Relaxed structures: Im-3m Na(110) on I4/m Nb21S8(110)

13 cells of Na(110) on 4 of Nb21S8(110), with [2-21] along [1-13]; the film is strained by +2.9% and −3.6% in the plane and +1.2% along its normal. The learned potential PET-MAD placed the film on the substrate, for up to three pairs of terminations. DFT then relaxed up to 6 Å on each side of the interface, with the rest of the substrate held and the rest of the film rigid, and the same atoms of each slab alone.

The interface (Na52Nb84S32), relaxed in r2SCAN+rVV10:
168
Lattice="5.0388 11.8796 0 -13.4368 0 0 0 0 34.56" pbc="T T F"
S -6.717 10.873 6.524
S -3.358 10.873 6.524
S 0.002 10.873 6.524
S 3.361 10.873 6.524
Nb -8.397 7.135 6.93
Nb -5.038 7.135 6.93
Nb -1.679 7.135 6.93
Nb 1.681 7.135 6.93
Nb -10.073 0.841 7.083
Nb -6.714 0.841 7.083
Nb -3.354 0.841 7.083
Nb 0.005 0.841 7.083
S -10.08 5.306 7.331
S -6.72 5.306 7.331
S -3.361 5.306 7.331
S -0.002 5.306 7.331
S -11.756 2.452 8.008
S -8.397 2.452 8.008
S -5.038 2.452 8.008
S -1.679 2.452 8.008
Nb -8.394 9.619 8.006
Nb -5.035 9.619 8.006
Nb -1.676 9.619 8.006
Nb 1.684 9.619 8.006
Nb -11.753 0.011 8.95
Nb -8.394 0.011 8.95
Nb -5.035 0.011 8.95
Nb -1.675 0.011 8.95
Nb -10.078 7.224 9.002
Nb -6.719 7.224 9.002
Nb -3.36 7.224 9.002
Nb -0.001 7.224 9.002
Nb -8.4 4.636 9.136
Nb -5.04 4.636 9.136
Nb -1.681 4.636 9.136
Nb 1.678 4.636 9.136
S -6.716 9.506 9.9
S -3.357 9.506 9.9
S 0.002 9.506 9.9
S 3.361 9.506 9.9
Nb -10.078 2.194 9.973
Nb -6.719 2.194 9.973
Nb -3.36 2.194 9.973
Nb -0.001 2.194 9.973
S -8.398 6.835 10.912
S -5.039 6.835 10.912
S -1.68 6.835 10.912
S 1.68 6.835 10.912
Nb -8.396 10.867 11.245
Nb -5.037 10.867 11.245
Nb -1.678 10.867 11.245
Nb 1.681 10.867 11.245
S -11.756 0.891 11.389
S -8.397 0.891 11.389
S -5.038 0.891 11.389
S -1.679 0.891 11.389
Nb -10.076 5.093 11.416
Nb -6.717 5.093 11.416
Nb -3.358 5.093 11.416
Nb 0.001 5.093 11.416
Nb -6.718 8.354 12.101
Nb -3.359 8.354 12.101
Nb 0 8.354 12.101
Nb 3.359 8.354 12.101
Nb -11.754 3.053 12.536
Nb -8.396 3.057 12.539
Nb -5.041 3.051 12.54
Nb -1.677 3.058 12.53
Nb -8.407 6.308 13.441
Nb -5.029 6.309 13.44
Nb -1.689 6.307 13.439
Nb 1.694 6.306 13.44
Nb -6.712 11.789 13.646
Nb -3.356 11.803 13.637
Nb 0.005 11.791 13.648
Nb 3.368 11.801 13.633
S -10.078 1.804 14.074
S -6.717 1.818 14.067
S -3.361 1.81 14.062
S 0.008 1.805 14.057
Nb -8.415 9.569 14.169
Nb -5.014 9.568 14.167
Nb -1.708 9.563 14.156
Nb 1.712 9.568 14.156
Nb -10.077 4.381 14.589
Nb -6.719 4.394 14.597
Nb -3.354 4.383 14.583
Nb 0.006 4.38 14.579
Nb -10.08 7.526 15.35
Nb -6.718 7.546 15.268
Nb 0.004 7.552 15.261
Nb -3.358 7.518 15.35
Nb -11.757 2.461 15.823
Nb -8.401 2.476 15.821
Nb -5.036 2.477 15.827
Nb -1.664 2.46 15.801
S -0.006 10.224 15.925
S -6.717 10.175 15.974
Nb -10.041 0.039 16.146
Nb -6.775 0.067 16.118
Nb -3.3 0.058 16.116
Nb -0.025 0.04 16.151
S -3.358 10.052 16.189
S 3.356 10.057 16.195
Nb -8.419 5.684 16.631
Nb -5.032 5.653 16.632
Nb -1.654 5.67 16.597
Nb 1.676 5.673 16.605
Nb -8.257 8.687 17.165
Nb -5.189 8.682 17.163
Nb -1.489 8.732 17.153
Nb 1.484 8.762 17.16
Nb -3.279 3.849 17.617
Nb -10.115 3.916 17.693
Nb -6.742 3.872 17.65
Nb 0.034 3.873 17.673
Na -5.005 1.033 18.811
Na -11.689 1.421 18.933
Na -1.628 1.443 19.006
Na -8.328 1.494 19.018
Na -3.341 10.39 19.201
Na -10.169 6.841 19.313
Na -3.369 6.847 19.314
Na 3.346 10.32 19.288
Na -0.083 6.566 19.439
Na -6.742 6.799 19.433
Na -6.744 10.387 19.372
Na 0.015 9.906 19.811
Na -4.84 3.957 20.398
Na -8.547 4.403 21.135
Na 1.467 4.061 21.289
Na -1.9 3.534 21.8
Na -8.529 8.577 22.144
Na -13.179 0.423 22.206
Na -9.772 1.068 22.201
Na -5.071 9.377 22.17
Na 1.833 11.814 22.232
Na -6.315 1.923 22.335
Na 1.505 7.936 22.333
Na -2.014 7.008 22.409
Na -1.753 10.465 22.457
Na -5.613 6.036 22.642
Na -8.092 0.039 25.164
Na -4.603 0.953 25.164
Na -1.115 1.867 25.164
Na -11.063 2.781 25.164
Na -7.575 3.695 25.164
Na -4.087 4.608 25.164
Na -0.598 5.522 25.164
Na -10.547 6.436 25.164
Na -7.058 7.35 25.164
Na -3.57 8.264 25.164
Na -0.081 9.178 25.164
Na 3.407 10.091 25.164
Na -6.541 11.005 25.164
Na -13.066 0.5 28.154
Na -9.577 1.414 28.154
Na -6.089 2.328 28.154
Na -2.601 3.242 28.154
Na 0.888 4.155 28.154
Na -9.061 5.069 28.154
Na -5.572 5.983 28.154
Na -2.084 6.897 28.154
Na 1.405 7.811 28.154
Na -8.544 8.725 28.154
Na -5.055 9.638 28.154
Na -1.567 10.552 28.154
Na 1.921 11.466 28.154

The strained slab of Im-3m Na(110) alone (Na52), relaxed in r2SCAN+rVV10:
52
Lattice="5.0388 11.8796 0 -13.4368 0 0 0 0 22.4" pbc="T T F"
Na -4.654 0.897 6.734
Na -1.175 1.809 6.732
Na -11.127 2.725 6.741
Na -7.638 3.632 6.741
Na -4.15 4.55 6.738
Na -0.649 5.466 6.748
Na -10.607 6.375 6.736
Na -7.119 7.292 6.735
Na -3.629 8.213 6.747
Na -0.142 9.125 6.74
Na 3.341 10.041 6.734
Na -6.603 10.95 6.737
Na -3.101 11.863 6.738
Na -13.1 0.47 9.694
Na -9.592 1.381 9.69
Na -6.095 2.297 9.698
Na -2.603 3.213 9.698
Na 0.888 4.126 9.705
Na -9.099 5.032 9.692
Na -5.61 5.947 9.688
Na -2.112 6.862 9.702
Na 1.381 7.779 9.692
Na -8.575 8.685 9.691
Na -5.085 9.619 9.697
Na -1.598 10.519 9.697
Na 1.888 11.432 9.696
Na -8.055 0.054 12.678
Na -4.567 0.968 12.678
Na -1.078 1.882 12.678
Na -11.027 2.796 12.678
Na -7.538 3.71 12.678
Na -4.05 4.623 12.678
Na -0.561 5.537 12.678
Na -10.51 6.451 12.678
Na -7.021 7.365 12.678
Na -3.533 8.279 12.678
Na -0.045 9.192 12.678
Na 3.444 10.106 12.678
Na -6.505 11.02 12.678
Na -13.029 0.515 15.668
Na -9.541 1.429 15.668
Na -6.052 2.343 15.668
Na -2.564 3.257 15.668
Na 0.925 4.17 15.668
Na -9.024 5.084 15.668
Na -5.535 5.998 15.668
Na -2.047 6.912 15.668
Na 1.441 7.826 15.668
Na -8.507 8.74 15.668
Na -5.019 9.653 15.668
Na -1.53 10.567 15.668
Na 1.958 11.481 15.668

The interface (Na52Nb84S32), relaxed in r2SCAN+rVV10:
168
Lattice="5.0388 11.8796 0 -13.4368 0 0 0 0 35.84" pbc="T T F"
Nb -6.719 8.192 6.953
Nb -3.36 8.192 6.953
Nb -0.001 8.192 6.953
Nb 3.359 8.192 6.953
Nb -11.75 3.273 7.498
Nb -8.391 3.273 7.498
Nb -5.032 3.273 7.498
Nb -1.673 3.273 7.498
Nb -8.395 6.272 7.936
Nb -5.036 6.272 7.936
Nb -1.677 6.272 7.936
Nb 1.682 6.272 7.936
Nb -6.711 11.692 8.545
Nb -3.352 11.692 8.545
Nb 0.007 11.692 8.545
Nb 3.367 11.692 8.545
S -10.071 1.663 8.572
S -6.712 1.663 8.572
S -3.353 1.663 8.572
S 0.007 1.663 8.572
Nb -8.394 9.378 8.768
Nb -5.034 9.378 8.768
Nb -1.675 9.378 8.768
Nb 1.684 9.378 8.768
Nb -10.075 4.322 9.267
Nb -6.716 4.322 9.267
Nb -3.357 4.322 9.267
Nb 0.002 4.322 9.267
Nb -10.075 7.445 9.995
Nb -6.716 7.445 9.995
Nb -3.357 7.445 9.995
Nb 0.002 7.445 9.995
Nb -11.752 2.328 10.422
Nb -8.393 2.328 10.422
Nb -5.034 2.328 10.422
Nb -1.675 2.328 10.422
S -6.716 10.019 10.527
S -3.357 10.019 10.527
S 0.002 10.019 10.527
S 3.361 10.019 10.527
Nb -10.076 0.09 10.837
Nb -6.716 0.09 10.837
Nb -3.357 0.09 10.837
Nb 0.002 0.09 10.837
Nb -8.399 5.557 11.187
Nb -5.039 5.557 11.187
Nb -1.68 5.557 11.187
Nb 1.679 5.557 11.187
Nb -8.398 8.808 12.039
Nb -5.039 8.808 12.039
Nb -1.68 8.808 12.039
Nb 1.679 8.808 12.039
Nb -10.078 3.526 12.472
Nb -6.718 3.526 12.472
Nb -3.359 3.526 12.472
Nb 0 3.526 12.472
S -8.403 11.03 13.149
S -5.044 11.031 13.146
S -1.684 11.032 13.148
S 1.677 11.032 13.146
Nb -10.075 6.756 13.19
Nb -6.714 6.757 13.187
Nb -3.35 6.759 13.19
Nb 0.004 6.756 13.193
Nb -11.763 1.043 13.296
Nb -8.399 1.043 13.294
Nb -5.042 1.046 13.295
Nb -1.683 1.044 13.296
S -8.395 5.007 13.686
S -5.035 5.01 13.688
S -1.676 5.007 13.691
S 1.679 5.005 13.689
Nb -6.721 9.725 14.544
Nb -3.361 9.727 14.543
Nb -0.005 9.726 14.541
Nb 3.355 9.723 14.543
S -10.081 2.396 14.69
S -6.723 2.397 14.701
S -3.366 2.4 14.7
S -0.008 2.396 14.696
Nb -8.39 7.272 15.387
Nb -5.028 7.269 15.388
Nb -1.67 7.27 15.4
Nb 1.682 7.258 15.398
Nb -10.079 0.035 15.561
Nb -6.721 0.035 15.568
Nb -3.365 0.039 15.56
Nb -0.004 0.025 15.566
Nb -10.073 4.669 15.584
Nb -6.719 4.675 15.592
Nb -3.356 4.678 15.596
Nb 0.004 4.673 15.609
S -8.406 9.421 16.505
S -5.043 9.414 16.48
S -1.688 9.432 16.489
S 1.666 9.411 16.47
Nb -11.762 2.243 16.599
Nb -8.413 2.265 16.617
Nb -5.045 2.275 16.625
Nb -1.68 2.257 16.614
S -10.064 6.637 17.301
S -6.703 6.652 17.304
S -3.35 6.668 17.308
S 0.011 6.633 17.361
Nb -6.687 11.02 17.472
Nb -3.399 11.032 17.474
Nb 0.018 11.028 17.468
Nb 3.313 11.016 17.469
Nb -8.374 4.798 17.691
Nb -5.013 4.821 17.711
Nb -1.705 4.801 17.716
Nb 1.716 4.777 17.698
S -10.087 0.948 18.109
S -6.725 0.907 18.085
S -3.368 0.934 18.101
S -0.011 0.869 18.072
Na 1.76 8.261 19.012
Na -8.391 8.069 19.108
Na -5.089 8.25 19.078
Na -1.734 8.294 19.061
Na -6.613 2.961 19.915
Na 0.118 2.697 19.986
Na -3.217 2.932 19.962
Na -9.999 3.042 19.983
Na -8.513 11.093 20.438
Na 0.069 5.767 20.452
Na 1.551 11.237 20.471
Na -1.813 11.312 20.485
Na -5.163 11.371 20.509
Na -3.825 6.059 21.654
Na -7.579 5.589 22.246
Na 2.826 8.51 22.708
Na -7.119 9.144 22.922
Na -11.063 4.854 22.962
Na -0.671 7.741 23.014
Na -3.687 9.677 23.032
Na -11.761 1.196 23.119
Na -8.284 1.785 23.057
Na -4.808 2.819 23.101
Na -1.22 3.921 23.131
Na -1.742 0.421 23.219
Na -0.196 11.21 23.369
Na -6.665 0.705 25.946
Na -3.177 1.618 25.946
Na 0.312 2.532 25.946
Na -9.636 3.446 25.946
Na -6.148 4.36 25.946
Na -2.66 5.274 25.946
Na 0.829 6.187 25.946
Na -9.12 7.101 25.946
Na -5.631 8.015 25.946
Na -2.143 8.929 25.946
Na 1.345 9.843 25.946
Na -8.603 10.757 25.946
Na -5.115 11.67 25.946
Na -1.691 0.252 28.936
Na -11.639 1.165 28.936
Na -8.15 2.079 28.936
Na -4.662 2.993 28.936
Na -1.174 3.907 28.936
Na -11.122 4.821 28.936
Na -7.634 5.734 28.936
Na -4.145 6.648 28.936
Na -0.657 7.562 28.936
Na 2.831 8.476 28.936
Na -7.117 9.39 28.936
Na -3.629 10.304 28.936
Na -0.14 11.217 28.936
